Relaxed surfaces of Y2Hf2O7 (Fd-3m)

Miller indices refer to the conventional cell with roughly a = 10.4 Å. A slab's termination, or an adsorbate's site, needn't be the most stable one. Unless it was free, the lattice is the bulk crystal's, which may come from another functional.

A (110) slab (12 Hf, 42 O and 12 Y atoms), relaxed in r2SCAN+rVV10:
66
Lattice="7.3749 0 0 0 10.4296 0 0 0 26.8976" pbc="T T F"
O 0.105 6.349 7.792
O 3.583 6.349 7.792
Hf 1.844 7.485 8.028
Y 5.531 7.49 7.96
O 0.279 8.956 8.257
O 3.409 8.956 8.257
O 5.531 0.432 9.319
O 1.844 0.829 9.56
O 5.531 3.771 9.674
Hf 0.054 10.364 9.702
Hf 3.634 10.364 9.702
O 1.844 6.9 9.829
O 1.844 4.067 9.939
Y 3.701 5.183 9.876
Y 7.361 5.183 9.876
O 5.531 6.683 9.878
O 0.121 9.04 11.181
O 3.566 9.04 11.181
O 3.827 1.297 11.344
O 7.235 1.297 11.344
Hf 5.531 2.544 11.302
Y 1.844 2.566 11.508
Hf 1.844 7.845 11.663
Y 5.531 7.688 11.795
O 4.039 3.87 11.87
O 7.023 3.87 11.87
O 0.322 6.511 11.953
O 3.366 6.511 11.953
Y 3.776 0.25 13.449
Y 7.287 0.25 13.449
O 1.844 1.346 13.449
O 5.531 1.72 13.449
O 1.844 4.231 13.449
Hf 0.004 5.072 13.449
Hf 3.683 5.072 13.449
O 5.531 6.121 13.449
O 1.844 8.842 13.449
O 5.531 9.18 13.449
O 0.322 6.511 14.945
O 3.366 6.511 14.945
O 4.039 3.87 15.028
O 7.023 3.87 15.028
Y 5.531 7.688 15.103
Hf 1.844 7.845 15.234
Y 1.844 2.566 15.389
O 3.827 1.297 15.554
O 7.235 1.297 15.554
Hf 5.531 2.544 15.595
O 0.121 9.04 15.717
O 3.566 9.04 15.717
O 1.844 4.067 16.959
Y 3.701 5.183 17.022
Y 7.361 5.183 17.022
O 5.531 6.683 17.02
O 1.844 6.9 17.069
O 5.531 3.771 17.224
Hf 0.054 10.364 17.196
Hf 3.634 10.364 17.196
O 1.844 0.829 17.337
O 5.531 0.432 17.579
O 0.279 8.956 18.64
O 3.409 8.956 18.64
Hf 1.844 7.485 18.87
Y 5.531 7.49 18.938
O 0.105 6.349 19.105
O 3.583 6.349 19.105

A (110) slab (20 Hf, 70 O and 20 Y atoms), relaxed in r2SCAN+rVV10 with the first 34 atoms held:
110
Lattice="7.3749 0 0 0 10.4296 0 0 0 34.2725" pbc="T T F"
O 3.955 3.911 15.025
O 7.107 3.911 15.025
O 0.268 6.519 15.025
O 3.42 6.519 15.025
Y 1.844 2.607 15.293
Hf 5.531 2.607 15.293
Hf 1.844 7.822 15.293
Y 5.531 7.822 15.293
O 3.955 1.304 15.56
O 7.107 1.304 15.56
O 0.268 9.126 15.56
O 3.42 9.126 15.56
Hf 0 0 17.136
Hf 3.687 0 17.136
O 1.844 0.925 17.136
O 5.531 3.533 17.136
O 1.844 3.911 17.136
Y 0 5.215 17.136
Y 3.687 5.215 17.136
O 5.531 6.519 17.136
O 1.844 6.897 17.136
O 5.531 9.504 17.136
O 3.955 1.304 18.712
O 7.107 1.304 18.712
O 0.268 9.126 18.712
O 3.42 9.126 18.712
Y 1.844 2.607 18.98
Hf 5.531 2.607 18.98
Hf 1.844 7.822 18.98
Y 5.531 7.822 18.98
O 3.955 3.911 19.248
O 7.107 3.911 19.248
O 0.268 6.519 19.248
O 3.42 6.519 19.248
O 0.123 6.393 7.796
O 3.564 6.393 7.796
Hf 1.844 7.527 8.039
Y 5.531 7.526 7.982
O 0.216 8.998 8.302
O 3.472 8.998 8.302
O 5.531 0.657 9.452
O 1.844 0.827 9.525
Hf 0.045 0.002 9.736
Hf 3.643 0.002 9.736
O 5.531 3.815 9.666
O 1.844 6.924 9.827
Y 3.707 5.208 9.89
Y 7.355 5.208 9.89
O 5.531 6.714 9.9
O 1.844 4.096 9.975
O 0.098 9.102 11.22
O 3.589 9.102 11.22
Hf 5.531 2.532 11.264
O 3.763 1.35 11.381
O 7.299 1.35 11.381
Y 1.844 2.64 11.581
Hf 1.844 7.898 11.649
Y 5.531 7.7 11.845
O 4.081 3.912 11.898
O 6.982 3.912 11.898
O 0.327 6.557 11.953
O 3.361 6.557 11.953
O 5.531 1.71 13.379
O 1.844 4.27 13.418
Hf 0 5.162 13.448
Hf 3.688 5.162 13.448
O 1.844 8.83 13.41
Y 3.732 0.14 13.465
Y 7.33 0.14 13.465
O 1.844 1.33 13.517
O 5.531 6.153 13.47
O 5.531 9.171 13.5
Y 3.732 0.14 20.807
Y 7.33 0.14 20.807
O 1.844 1.33 20.755
Hf 0 5.162 20.824
Hf 3.688 5.162 20.824
O 5.531 6.153 20.803
O 5.531 9.171 20.773
O 5.531 1.71 20.894
O 1.844 4.27 20.855
O 1.844 8.83 20.862
O 0.327 6.557 22.32
O 3.361 6.557 22.32
O 4.081 3.912 22.374
O 6.982 3.912 22.374
Y 5.531 7.7 22.428
Hf 1.844 7.898 22.624
Y 1.844 2.64 22.692
O 3.763 1.35 22.892
O 7.299 1.35 22.892
Hf 5.531 2.532 23.009
O 0.098 9.102 23.052
O 3.589 9.102 23.052
O 1.844 4.096 24.298
Y 3.707 5.208 24.383
Y 7.355 5.208 24.383
O 5.531 6.714 24.372
O 1.844 6.924 24.445
Hf 0.045 0.002 24.536
Hf 3.643 0.002 24.536
O 5.531 3.815 24.606
O 1.844 0.827 24.748
O 5.531 0.657 24.82
O 0.216 8.998 25.971
O 3.472 8.998 25.971
Hf 1.844 7.527 26.233
Y 5.531 7.526 26.29
O 0.123 6.393 26.477
O 3.564 6.393 26.477

A (331) slab (20 Hf, 70 O and 20 Y atoms), relaxed in r2SCAN+rVV10 with the first 44 atoms held:
110
Lattice="7.3749 0 0 3.6874 16.0731 0 0 0 27.1768" pbc="T T F"
O 1.844 1.746 11.326
Hf 3.687 0.846 11.538
Hf 7.375 0.846 11.538
Y 5.531 8.883 11.538
Hf 9.219 8.883 11.538
O 9.219 16.019 11.75
O 3.42 7.675 12.098
O 7.643 7.675 12.098
O 5.531 13.481 12.349
O 9.219 13.112 12.435
Y 1.844 3.807 12.735
Hf 5.531 3.807 12.735
O 3.955 5.137 12.696
O 7.107 5.137 12.696
Y 3.687 11.843 12.735
Y 7.375 11.843 12.735
O 3.955 2.476 12.773
O 7.107 2.476 12.773
O 5.531 10.574 13.034
O 9.219 10.206 13.12
O 3.955 16.012 13.371
O 7.107 16.012 13.371
O 5.531 7.668 13.719
Hf 3.687 6.768 13.931
Hf 7.375 6.768 13.931
Hf 5.531 14.804 13.931
Y 9.219 14.804 13.931
O 1.844 5.867 14.143
O 3.955 13.597 14.491
O 7.107 13.597 14.491
O 5.531 3.329 14.741
O 1.844 2.961 14.828
Y 3.687 1.692 15.127
Y 7.375 1.692 15.127
Y 5.531 9.728 15.127
Hf 9.219 9.728 15.127
O 3.42 11.059 15.089
O 7.643 11.059 15.089
O 3.42 8.398 15.166
O 7.643 8.398 15.166
O 5.531 0.423 15.426
O 1.844 0.055 15.513
O 3.955 5.86 15.764
O 7.107 5.86 15.764
O 1.844 1.21 7.845
O 3.566 6.818 7.933
O 7.496 6.818 7.933
Y 5.531 7.864 7.927
O 3.413 9.415 7.95
O 7.649 9.415 7.95
Hf 1.844 7.911 8.027
O 5.531 14.446 8.317
O 9.219 15.115 8.378
Y 3.871 15.93 8.361
Y 7.192 15.93 8.361
O 3.801 4.089 8.686
O 7.261 4.089 8.686
O 9.219 11.907 8.7
O 5.531 11.485 8.753
Hf 3.605 11.05 9.09
Hf 7.458 11.05 9.09
Y 1.844 2.949 9.162
Hf 5.531 3.188 9.172
O 4.142 1.639 9.65
O 6.921 1.639 9.65
O 1.844 7.53 9.919
O 5.531 7.315 9.965
Y 3.667 5.858 10.184
Y 7.395 5.858 10.184
Hf 5.531 13.683 10.244
Y 9.219 13.991 10.38
O 4.089 15.226 10.422
O 6.973 15.226 10.422
O 3.751 12.63 10.474
O 7.311 12.63 10.474
O 5.531 4.398 10.684
O 1.844 4.702 10.667
O 3.535 10.003 10.798
O 7.527 10.003 10.798
O 9.219 13.615 16.133
Y 1.844 4.721 16.424
Hf 3.687 12.653 16.445
Hf 7.376 12.653 16.445
Hf 5.531 4.758 16.499
O 5.531 11.751 16.623
O 3.889 3.454 16.933
O 7.173 3.454 16.933
O 5.531 8.896 17.088
O 9.219 9.184 17.098
O 3.726 0.872 17.326
O 7.336 0.872 17.326
Y 9.219 15.47 17.31
Y 3.702 7.574 17.48
Y 7.36 7.574 17.48
O 4.047 14.385 17.518
O 7.015 14.385 17.518
Hf 5.531 15.752 17.518
O 1.844 6.462 17.658
O 5.531 6.15 17.933
O 3.242 11.625 18.099
O 7.821 11.625 18.099
Hf 3.551 2.395 18.572
Hf 7.512 2.395 18.572
O 1.844 3.553 18.605
Y 5.531 10.397 18.555
Hf 9.219 10.205 18.714
O 1.844 1.063 19.072
O 3.626 9.213 19.149
O 7.436 9.213 19.149
O 5.531 2.373 19.2

A (110) slab (12 Hf, 42 O and 12 Y atoms), relaxed in r2SCAN+rVV10 with the first 22 atoms held:
66
Lattice="7.3749 0 0 0 10.4296 0 0 0 24.7862" pbc="T T F"
Y 0 0 11.337
Y 3.687 0 11.337
O 1.844 1.304 11.337
O 5.531 1.682 11.337
O 1.844 4.29 11.337
Hf 0 5.215 11.337
Hf 3.687 5.215 11.337
O 5.531 6.14 11.337
O 1.844 8.747 11.337
O 5.531 9.126 11.337
O 3.955 3.911 12.913
O 7.107 3.911 12.913
O 0.268 6.519 12.913
O 3.42 6.519 12.913
Y 1.844 2.607 13.181
Hf 5.531 2.607 13.181
Hf 1.844 7.822 13.181
Y 5.531 7.822 13.181
O 3.955 1.304 13.449
O 7.107 1.304 13.449
O 0.268 9.126 13.449
O 3.42 9.126 13.449
O 1.844 0.077 6.918
O 5.531 10.352 6.918
O 5.531 3.648 7.59
O 1.844 6.781 7.59
Hf 0 0 7.657
Hf 3.687 0 7.657
O 1.844 3.96 7.823
O 5.531 6.47 7.823
Y 0 5.215 7.879
Y 3.687 5.215 7.879
O 3.783 1.369 9.01
O 7.279 1.369 9.01
O 0.096 9.061 9.01
O 3.592 9.061 9.01
Hf 5.531 2.655 9.313
Hf 1.844 7.775 9.313
Y 1.844 2.8 9.637
Y 5.531 7.63 9.637
O 3.995 3.898 9.766
O 7.067 3.898 9.766
O 0.308 6.532 9.766
O 3.379 6.532 9.766
O 1.844 1.006 15.041
O 5.531 3.636 15.038
O 1.844 3.901 14.96
O 5.531 6.528 14.96
O 1.844 6.793 15.038
O 5.531 9.423 15.041
Hf 0 0 15.151
Hf 3.687 0 15.151
Y 0 5.215 15.297
Y 3.687 5.215 15.297
O 4.159 1.33 16.531
O 6.903 1.33 16.531
O 0.472 9.1 16.531
O 3.216 9.1 16.531
Y 1.844 2.592 16.68
Y 5.531 7.838 16.68
Hf 5.531 2.824 16.815
Hf 1.844 7.606 16.815
O 3.73 3.807 17.071
O 7.332 3.807 17.071
O 0.043 6.622 17.071
O 3.645 6.622 17.071

A (221) slab (24 Hf, 84 O and 24 Y atoms), relaxed in r2SCAN+rVV10 with the first 57 atoms held:
132
Lattice="7.3749 0 0 0 22.1246 0 0 0 27.3417" pbc="T T F"
O 3.955 12.817 11.491
O 7.107 12.817 11.491
O 1.844 7.732 11.617
O 5.531 7.375 11.743
O 5.531 18.08 11.87
O 3.955 1.933 11.996
O 7.107 1.933 11.996
Y 0 6.146 12.178
Y 3.687 6.146 12.178
Hf 0 17.208 12.178
Hf 3.687 17.208 12.178
O 0.268 10.359 12.36
O 3.42 10.359 12.36
O 1.844 16.336 12.486
O 1.844 4.917 12.612
O 5.531 4.56 12.739
O 0.268 21.599 12.865
O 3.42 21.599 12.865
Hf 1.844 9.219 13.047
Y 5.531 9.219 13.047
Hf 1.844 20.281 13.047
Y 5.531 20.281 13.047
O 0.268 18.963 13.229
O 3.42 18.963 13.229
O 5.531 13.877 13.355
O 1.844 13.521 13.482
O 1.844 2.101 13.608
O 0.268 8.079 13.734
O 3.42 8.079 13.734
Hf 0 1.229 13.916
Hf 3.687 1.229 13.916
Y 0 12.291 13.916
Y 3.687 12.291 13.916
O 3.955 16.504 14.098
O 7.107 16.504 14.098
O 5.531 0.357 14.225
O 5.531 11.062 14.351
O 1.844 10.705 14.477
O 3.955 5.62 14.603
O 7.107 5.62 14.603
Y 1.844 4.302 14.785
Hf 5.531 4.302 14.785
Y 1.844 15.364 14.785
Hf 5.531 15.364 14.785
O 3.955 2.984 14.968
O 7.107 2.984 14.968
O 1.844 20.023 15.094
O 5.531 19.666 15.22
O 5.531 8.247 15.346
O 3.955 14.224 15.472
O 7.107 14.224 15.472
Hf 0 7.375 15.654
Hf 3.687 7.375 15.654
Y 0 18.437 15.654
Y 3.687 18.437 15.654
O 0.268 0.525 15.837
O 3.42 0.525 15.837
O 3.926 3.402 7.708
O 7.137 3.402 7.708
O 3.822 0.781 7.877
O 7.241 0.781 7.877
Y 1.844 1.771 7.863
Hf 5.531 1.849 7.929
O 1.844 5.81 8.34
O 5.531 5.969 8.267
Hf 3.752 5.088 8.725
Hf 7.311 5.088 8.725
O 0.055 20.193 8.981
O 3.632 20.193 8.981
O 0.425 9.326 9.449
O 3.262 9.326 9.449
Hf 1.844 7.819 9.649
Hf 1.844 19.3 9.582
Y 5.531 8.033 9.665
O 5.531 1.606 9.836
Y 5.531 19.118 9.775
O 1.844 1.379 9.929
O 0.028 6.822 9.928
O 3.659 6.822 9.928
O 1.844 11.952 10.018
O 5.531 10.48 10.33
Y 0.003 22.042 10.282
Y 3.685 22.042 10.282
O 0.433 18.018 10.357
O 3.255 18.018 10.357
O 3.858 4.209 10.491
O 7.204 4.209 10.491
Hf 0.113 11.025 10.522
Hf 3.575 11.025 10.522
O 1.844 20.743 10.893
O 5.531 20.946 10.889
O 3.966 15.371 11.162
O 7.097 15.371 11.162
Hf 5.531 3.045 11.376
Y 1.844 14.324 11.416
Hf 5.531 14.161 11.459
Y 1.844 2.914 11.584
O 1.844 6.611 15.835
O 1.844 17.111 15.921
O 5.531 16.761 16.211
O 0.108 11.786 16.501
O 3.579 11.786 16.501
Y 5.531 10.158 16.585
Y 5.531 21.492 16.555
O 0.303 9.147 16.662
O 3.385 9.147 16.662
O 1.844 3.689 16.791
O 5.531 4.185 16.761
Hf 1.844 21.396 16.797
Hf 1.844 10.403 16.886
O 0.147 20.226 17.11
O 3.541 20.226 17.11
Y 0.039 2.339 17.348
Y 3.648 2.339 17.348
Hf 3.73 13.526 17.283
Hf 7.332 13.526 17.283
O 4.089 6.617 17.469
O 6.973 6.617 17.469
O 5.531 1.27 17.651
O 1.844 14.033 17.659
O 1.844 1.008 17.938
O 5.531 13.616 18.08
Y 1.844 5.258 18.357
Hf 5.531 5.253 18.493
O 5.531 9.61 18.567
O 1.844 10.169 18.744
O 3.788 4.235 18.86
O 7.274 4.235 18.86
Y 3.784 8.202 18.962
Y 7.278 8.202 18.962
O 1.844 7.247 19.325
O 5.531 7.012 19.697

A (211) slab (20 Hf, 70 O and 20 Y atoms), relaxed in r2SCAN+rVV10 with the first 40 atoms held:
110
Lattice="7.3749 0 0 0 18.0647 0 0 0 25.9447" pbc="T T F"
O 3.955 8.498 10.998
O 7.107 8.498 10.998
O 3.955 13.014 10.998
O 7.107 13.014 10.998
O 1.844 0.971 11.599
O 1.844 14.52 11.599
O 5.531 0.753 11.908
Hf 1.844 3.011 11.908
Y 5.531 3.011 11.908
O 5.531 5.269 11.908
Y 1.844 12.043 11.908
Hf 5.531 12.043 11.908
O 1.844 5.05 12.217
O 1.844 9.566 12.217
O 3.955 11.072 12.818
O 7.107 11.072 12.818
O 3.955 15.588 12.818
O 7.107 15.588 12.818
Y 0 0 12.972
Y 3.687 0 12.972
Hf 0 9.032 12.972
Hf 3.687 9.032 12.972
O 0.268 2.477 13.127
O 3.42 2.477 13.127
O 0.268 6.993 13.127
O 3.42 6.993 13.127
O 5.531 8.498 13.728
O 5.531 13.014 13.728
Hf 1.844 6.022 14.037
Y 5.531 6.022 14.037
O 1.844 12.796 14.037
Y 1.844 15.054 14.037
Hf 5.531 15.054 14.037
O 1.844 17.312 14.037
O 5.531 3.545 14.346
O 5.531 17.093 14.346
O 0.268 5.05 14.947
O 3.42 5.05 14.947
O 0.268 9.566 14.947
O 3.42 9.566 14.947
O 4.154 4.557 7.749
O 6.909 4.557 7.749
Hf 5.531 5.785 7.661
O 5.531 12.435 7.681
Y 5.531 14.534 7.891
O 1.844 3.035 8.036
O 3.858 9.53 8.55
O 7.204 9.53 8.55
O 0.056 14.133 8.705
O 3.631 14.133 8.705
O 0.267 0.828 8.818
O 3.42 0.828 8.818
Hf 0.067 2.831 8.795
Hf 3.62 2.831 8.795
Y 3.826 11.904 8.972
Y 7.236 11.904 8.972
O 5.531 6.714 9.35
O 5.531 2.373 9.488
O 1.844 15.964 9.508
Hf 5.531 9.002 9.55
Y 1.844 9.028 9.844
O 1.844 11.301 9.786
O 5.531 15.689 9.814
O 1.844 6.812 9.94
Hf 1.844 17.923 9.855
Y 5.531 18.038 9.912
O 5.531 10.933 10.165
O 0.287 3.6 10.599
O 3.4 3.6 10.599
Hf 0.184 15.122 10.574
Hf 3.503 15.122 10.574
O 0.094 17.229 10.849
O 3.593 17.229 10.849
Y 0.081 6.168 11.013
Y 3.606 6.168 11.013
Hf 3.712 3.008 15.137
Hf 7.351 3.008 15.137
Y 0.093 11.892 15.178
Y 3.595 11.892 15.178
O 4.002 1.008 15.306
O 7.061 1.008 15.306
O 3.769 14.745 15.329
O 7.293 14.745 15.329
O 1.844 2.443 15.702
O 1.844 7.147 15.704
Y 1.844 0.182 16.047
O 5.531 6.659 16.132
Y 5.531 8.934 16.058
O 5.531 11.135 16.246
Hf 5.531 17.929 16.216
Hf 1.844 9.187 16.415
O 1.844 11.149 16.361
O 3.805 17.018 16.926
O 7.257 17.018 16.926
Y 0.223 6.248 17.016
Y 3.464 6.248 17.016
O 4.125 3.686 17.153
O 6.937 3.686 17.153
O 3.746 12.945 17.258
O 7.316 12.945 17.258
Hf 0.002 14.974 17.3
Hf 3.685 14.974 17.3
O 0.113 8.454 17.35
O 3.574 8.454 17.35
O 5.531 1.233 17.83
Y 5.531 12.316 18.038
O 1.844 15.134 17.969
Hf 5.531 3.033 18.206
O 1.844 5.678 18.178
O 5.531 14.733 18.206

A (531) slab (24 Hf, 84 O and 24 Y atoms), relaxed in r2SCAN+rVV10 with the first 48 atoms held:
132
Lattice="12.7736 0 0 -2.1289 12.595 0 0 0 25.8064" pbc="T T F"
O 7.297 9.556 10.92
O -0.309 7.661 11.105
O 0.91 10.027 11.176
O 7.297 0.92 11.361
O 11.864 5.087 11.417
Hf 0 3.239 11.517
Y 6.387 3.239 11.517
Hf -1.064 9.536 11.517
Hf 5.322 9.536 11.517
O 0.91 1.39 11.617
O 5.477 5.557 11.673
O 9.735 9.046 11.858
O -1.82 11.411 11.929
O 3.348 9.516 12.114
O 4.258 2.879 12.178
O 10.954 2.774 12.37
Y 3.193 4.858 12.399
Y 9.58 4.858 12.399
O 8.207 6.942 12.427
Hf 2.129 11.156 12.399
Y 8.516 11.156 12.399
O 2.129 6.837 12.619
O 3.039 0.2 12.683
O 9.426 0.67 12.939
O 6.078 10.9 12.868
O 0.91 4.159 13.124
O 5.477 8.326 13.18
Hf 1.064 0.18 13.28
Hf 7.451 0.18 13.28
Y 0 6.477 13.28
Hf 6.387 6.477 13.28
O 7.297 4.629 13.38
O -0.91 8.796 13.436
O 3.348 12.284 13.621
O 6.696 2.055 13.692
O 11.864 0.16 13.877
O 10.645 6.118 13.941
O 4.567 6.013 14.133
Y 4.258 1.799 14.161
Hf 10.645 1.799 14.161
Y 3.193 8.097 14.161
Y 9.58 8.097 14.161
O 1.82 10.18 14.19
O 9.426 3.439 14.446
O 8.516 10.076 14.382
O 1.82 1.544 14.631
O 3.039 3.909 14.702
O 7.297 7.397 14.887
O 0.526 3.632 7.685
O 9.4 3.108 7.777
O 3.632 3.667 7.847
O 4.838 7.221 7.815
Hf 5.361 2.996 7.977
O 9.585 11.489 8.02
Hf 11.371 3.156 8.067
Hf 10.426 9.618 8.133
O 3.32 11.682 8.086
O 11.286 7.841 8.234
Y 4.162 9.187 8.3
O 10.96 4.926 8.6
O 6.267 4.423 8.788
Hf 1.965 4.536 8.791
O 2.171 9.063 8.801
O 8.777 9.057 8.876
O 8.439 0.373 8.978
Y 8.676 4.878 8.985
Y 7.562 11.08 9.097
O 0.923 6.185 9.16
Y 1.366 11.078 9.158
O 2.201 0.256 9.28
O 5.372 1.91 9.526
Hf 5.23 6.321 9.54
O -1.206 10.34 9.513
O 7.245 6.686 9.592
Hf 4.422 12.536 9.55
Hf -1.024 6.462 9.656
O 5.223 10.656 9.707
O 11.676 2.196 9.755
Y -2.026 12.544 9.882
O 3.331 5.628 10.017
O 4.542 8.098 10.236
O 1.802 3.466 10.415
O 9.769 6.337 10.35
O 8.558 12.252 10.525
Y 2.053 7.789 10.604
O 2.632 12.153 10.649
Hf 8.473 7.883 10.678
Y 3.114 1.482 10.822
Y 9.486 1.542 10.782
O 8.502 3.626 10.763
O -0.725 11.462 14.754
O 1.06 7.804 15.008
Hf 7.492 3.43 15.077
O 11.953 2.94 15.2
O 5.415 11.989 15.171
Hf 1.152 3.479 15.304
Hf 0.092 9.657 15.315
Y 6.395 9.734 15.263
O 5.497 3.361 15.496
O 10.726 9.31 15.733
O 4.158 9.35 15.815
Y 3.066 11.373 15.888
O 10.154 0.986 16.045
O 0.39 5.281 16.039
O 4.226 0.836 16.103
Hf 4.253 4.862 16.087
Y 10.399 4.859 16.061
O 3.121 6.652 16.077
O 8.08 4.934 16.25
Y 9.353 11.247 16.24
Y 1.983 0.289 16.494
O 7.598 2.107 16.625
O 1.023 10.884 16.642
Hf 7.416 6.81 16.746
Hf 8.266 0.153 16.799
O 7.238 11.102 16.83
Hf 1.26 6.938 16.871
O 9.522 7.028 16.855
O 1.207 2.508 17.008
O 5.592 6.046 17.12
O -0.007 0.049 17.208
O -0.15 8.354 17.244
O 6.509 8.506 17.21
Y 11.851 2.054 17.308
Y 5.475 2.058 17.362
Y 4.332 7.879 17.508
Hf 10.655 8.528 17.512
O 4.056 3.666 17.618
O 4.305 12.478 17.592
O 10.788 3.804 17.746
O 9.706 10.007 18.097
O 2.4 7.531 18.357
